Relaxed surfaces of Al2BeSiN4 (Pmn21)

Miller indices refer to the conventional cell with roughly a = 6.0 Å, b = 5.2 Å, c = 4.8 Å. A slab's termination, or an adsorbate's site, needn't be the most stable one. Unless it was free, the lattice is the bulk crystal's, which may come from another functional.

A (110) slab (12 Al, 6 Be, 24 N and 6 Si atoms), relaxed in r2SCAN:
48
Lattice="4.8234 0 0 0 7.9313 0 0 0 24.9781" pbc="T T F"
N 0.717 1.763 7.011
Be 2.296 1.548 7.228
N 2.964 0.029 7.353
Al 4.746 0.225 7.418
N 0.565 4.455 7.978
N 3.095 2.805 8.143
Al 2.348 4.465 8.078
Si 0.044 2.828 8.151
N 0.667 7.38 8.914
Si 2.418 7.371 8.864
Al 0.019 5.683 9.237
N 2.961 5.734 9.235
N 0.52 2.242 9.804
Al 2.422 2.221 9.854
N 3.028 0.49 10.136
Be 4.807 0.545 10.187
Be 2.387 5.117 10.919
N 0.621 5.163 10.935
Al 0.013 3.415 11.18
N 2.936 3.403 11.233
N 0.524 7.859 11.825
Al 2.417 7.905 11.811
N 3.065 6.19 12.133
Si 4.814 6.216 12.157
Si 2.402 2.84 12.821
N 0.653 2.866 12.845
Al 0.005 1.152 13.167
N 2.935 1.197 13.153
N 0.525 5.654 13.745
Al 2.425 5.641 13.798
N 3.033 3.893 14.043
Be 4.799 3.94 14.059
N 0.617 0.635 14.842
Be 2.396 0.58 14.791
Al 0.01 6.835 15.124
N 2.932 6.815 15.175
N 0.549 3.322 15.743
Al 2.431 3.374 15.741
Si 0.006 1.685 16.114
N 3.079 1.676 16.064
Si 2.455 6.229 16.827
N 0.683 6.251 16.835
Al 4.759 4.591 16.9
N 2.977 4.602 17
Al 2.334 0.9 17.56
N 0.553 1.096 17.625
Be 4.707 7.509 17.75
N 3.129 7.293 17.967

A (010) slab (8 Al, 4 Be, 16 N and 4 Si atoms), relaxed in r2SCAN:
32
Lattice="4.8234 0 0 0 5.999 0 0 0 22.7519" pbc="T T F"
N 3.128 0 7.041
N 3.095 3 7.08
Be 4.647 0 7.308
Si 4.7 3 7.338
Al 2.456 1.444 7.804
N 0.568 1.528 7.841
N 0.568 4.471 7.841
Al 2.456 4.555 7.804
N 2.937 1.475 9.708
Al 4.823 1.498 9.717
N 2.937 4.524 9.708
Al 4.823 4.501 9.717
Si 2.418 0 10.508
Be 2.404 3 10.523
N 0.666 0 10.55
N 0.621 3 10.605
N 3.033 0 12.147
Be 4.815 0 12.229
Si 0.007 3 12.244
N 3.077 3 12.202
N 0.525 1.525 13.044
Al 2.411 1.501 13.035
N 0.525 4.474 13.044
Al 2.411 4.498 13.035
N 2.98 1.471 14.911
Al 0.044 1.556 14.948
Al 0.044 4.444 14.948
N 2.98 4.528 14.911
Si 2.289 0 15.414
Be 2.235 3 15.444
N 0.683 0 15.672
N 0.716 3 15.711

A (100) slab (8 Al, 4 Be, 16 N and 4 Si atoms), relaxed in r2SCAN with the first 16 atoms held:
32
Lattice="4.8234 0 0 0 5.1882 0 0 0 24.4585" pbc="T T F"
N 3.032 0.772 9.96
Be 4.806 0.825 9.96
Si 2.405 4.341 9.96
N 0.656 4.372 9.96
N 2.94 3.513 11.419
N 0.528 1.675 11.499
Al 2.422 1.699 11.456
Al 0.011 3.489 11.463
N 3.068 0.816 12.959
Si 4.817 0.847 12.959
N 0.62 4.416 12.959
Be 2.394 4.364 12.959
N 0.528 1.675 14.419
Al 2.422 1.699 14.462
Al 0.011 3.489 14.455
N 2.94 3.513 14.499
N 3.112 0.763 6.982
N 0.734 4.421 6.981
Si 4.73 0.636 7.218
Be 2.324 4.529 7.214
N 0.558 1.689 8.412
Al 2.447 1.715 8.403
Al 0.032 3.471 8.401
N 2.959 3.517 8.501
N 3.033 0.756 15.994
Si 2.407 4.328 15.981
N 0.655 4.358 15.999
Be 4.81 0.803 16.069
Al 2.297 1.776 17.336
Al 4.753 3.29 17.314
N 2.965 3.472 17.381
N 0.535 1.628 17.489

A (210) slab (16 Al, 8 Be, 32 N and 8 Si atoms), relaxed in r2SCAN:
64
Lattice="4.8234 0 0 0 11.9858 0 0 0 22.7001" pbc="T T F"
N 0.518 9.715 6.946
N 0.651 6.809 6.961
N 0.711 0.839 7.108
N 0.552 3.679 7.124
Al 2.266 9.764 7.144
Al 2.325 3.705 7.182
Si 2.243 6.781 7.291
Be 2.272 0.765 7.376
Be 4.766 8.271 7.354
N 2.984 5.327 7.703
N 3.057 8.189 7.737
Si 0.042 2.191 7.835
N 3.092 2.195 7.834
Al 0.025 5.299 7.8
Al 0.03 11.271 7.774
N 2.955 11.286 7.933
N 0.525 2.212 9.584
Al 2.421 2.218 9.637
N 0.626 5.336 9.635
Al 2.453 8.243 9.647
N 0.67 11.285 9.621
Si 2.409 11.254 9.636
Be 2.353 5.277 9.787
N 0.608 8.165 9.777
Be 0.005 0.707 10.428
N 3.052 0.665 10.423
Al 0.016 3.77 10.466
N 2.935 3.823 10.507
Si 0.024 6.733 10.48
N 3.086 6.687 10.456
Al 0.053 9.775 10.49
N 2.982 9.822 10.461
N 0.571 0.663 12.239
Al 2.464 0.709 12.21
N 0.674 3.798 12.244
Si 2.435 3.752 12.22
N 0.523 6.661 12.193
Al 2.428 6.715 12.234
N 0.64 9.819 12.278
Be 2.417 9.777 12.272
N 3.02 2.32 12.924
Be 4.765 5.208 12.913
Al 0.042 2.241 13.053
N 3.037 5.148 13.065
Al 0.009 8.266 13.063
N 2.937 8.272 13.117
N 3.082 11.186 13.079
Si 4.821 11.216 13.064
N 0.544 11.184 14.767
Al 2.437 5.185 14.901
N 0.681 8.29 14.866
Si 2.454 8.294 14.865
Al 2.442 11.2 14.927
N 0.646 2.295 14.963
N 0.572 5.158 14.997
Be 2.354 2.214 15.346
Be 4.684 9.72 15.324
Si 4.654 3.703 15.41
Al 4.737 6.779 15.518
Al 4.678 0.72 15.556
N 2.963 6.805 15.576
N 3.123 9.646 15.592
N 3.063 3.676 15.739
N 2.929 0.77 15.754

A (230) slab (28 Al, 14 Be, 56 N and 14 Si atoms), relaxed in r2SCAN:
112
Lattice="4.8234 0 0 0 20.7741 0 0 0 24.4921" pbc="T T F"
N 3.095 0.463 6.945
N 0.569 2.074 7.013
N 2.96 5.691 7.096
N 0.717 7.456 7.112
Si 4.708 0.568 7.244
Al 2.349 2.069 7.168
Al 4.739 5.879 7.204
Be 2.295 7.21 7.282
Si 0.041 8.276 8.441
N 3.092 8.25 8.425
N 3.127 18.572 8.443
Al 2.446 20.185 8.391
N 0.555 20.296 8.384
Al 0.01 3.095 8.523
N 2.959 3.138 8.493
N 0.666 4.803 8.502
Si 2.417 4.818 8.461
N 0.565 9.895 8.59
N 2.969 13.399 8.605
N 0.729 15.188 8.597
Al 2.349 9.902 8.682
Al 4.748 13.61 8.714
Be 4.652 18.661 8.721
Be 2.313 14.939 8.782
Al 2.443 17.699 9.842
N 3.021 5.587 9.92
N 0.515 7.364 9.947
Si 0.031 16.009 9.911
N 3.099 15.956 9.929
N 0.549 17.696 9.935
N 2.922 0.436 10.009
Al 4.817 0.445 10.034
Be 4.8 5.643 9.993
Al 2.419 7.349 9.991
N 0.673 12.577 10.048
Si 2.423 12.584 10.002
Be 2.384 2.139 10.068
N 0.61 2.215 10.058
Al 0.019 10.865 10.064
N 2.961 10.891 10.078
N 3.058 3 11.44
N 3.037 13.371 11.44
N 0.543 15.173 11.422
Si 4.808 3.02 11.476
N 0.516 4.699 11.465
Al 2.412 4.747 11.464
Al 0.013 8.268 11.526
Be 4.814 13.426 11.509
Al 2.44 15.144 11.484
Al 0.006 18.584 11.507
N 2.937 18.639 11.497
N 0.657 20.348 11.504
Si 2.413 20.305 11.464
N 2.936 8.225 11.579
N 0.622 10.021 11.63
Be 2.387 10.002 11.582
N 3.034 0.366 12.862
Be 4.799 0.385 12.91
N 0.524 2.162 12.914
Al 2.425 2.12 12.966
Al 0.001 5.64 13.028
N 2.928 5.688 13.027
Si 2.396 7.367 13.016
N 3.068 10.813 12.988
Si 0.001 10.856 13.028
N 0.525 12.522 12.995
Al 2.418 12.577 12.985
Al 0.028 16.017 13.009
Be 2.402 17.735 12.984
N 0.647 7.387 13.052
N 2.954 15.988 13.07
N 0.626 17.79 13.052
N 3.022 8.172 14.434
Be 4.796 8.248 14.425
N 3.085 18.584 14.444
N 0.549 20.27 14.414
Al 2.431 20.296 14.429
Al 0.008 3.038 14.501
N 2.927 3.023 14.545
Be 2.388 4.744 14.499
Al 2.405 9.942 14.458
N 0.511 9.951 14.483
Si 0.011 18.577 14.49
N 0.61 4.8 14.572
Al 0.031 13.462 14.65
N 2.961 13.465 14.557
N 0.687 15.205 14.563
Si 2.442 15.152 14.581
Be 4.724 16.222 15.71
Al 4.76 0.485 15.811
Be 2.24 12.5 15.771
Al 2.336 17.551 15.778
N 2.977 0.493 15.902
N 3.141 15.973 15.895
N 0.557 17.763 15.888
Si 0.006 5.569 16.031
N 3.077 5.584 15.99
N 0.547 7.249 15.999
Al 2.422 7.292 15.97
N 0.715 12.589 16.049
N 0.68 2.137 16.067
Si 2.453 2.111 16.051
N 2.967 10.865 16.108
Al 0.034 10.976 16.101
Be 4.707 3.177 17.21
Si 2.296 9.819 17.248
Al 2.327 4.508 17.288
Al 4.761 8.318 17.324
N 3.129 2.931 17.38
N 0.549 4.696 17.396
N 2.98 8.313 17.479
N 0.684 9.924 17.547
